Relaxed structures from a DFT study of the gas-phase oxidative addition PtCl2(CO)2 + N2H4 → Pt(NH2)2Cl2(CO)2

They can include metastable forms and fragments. Learned potentials proposed many of the starting structures.

A free molecule (2 C, 2 Cl, 4 H, 2 N, 2 O and 1 Pt atoms, singlet), relaxed in ωB97X-D3(BJ):
13
pbc="F F F"
Pt -0.305 0.071 -0.102
C -1.406 1.783 0.154
O -1.892 2.772 0.367
C -1.632 -1.072 -1.169
O -2.254 -1.802 -1.752
Cl 0.617 0.905 -2.059
Cl -1.103 -0.791 1.898
N 0.863 -1.542 -0.283
H 1.718 -1.229 -0.737
H 1.114 -1.824 0.661
N 1.073 1.088 0.93
H 1.3 0.523 1.745
H 1.906 1.117 0.347
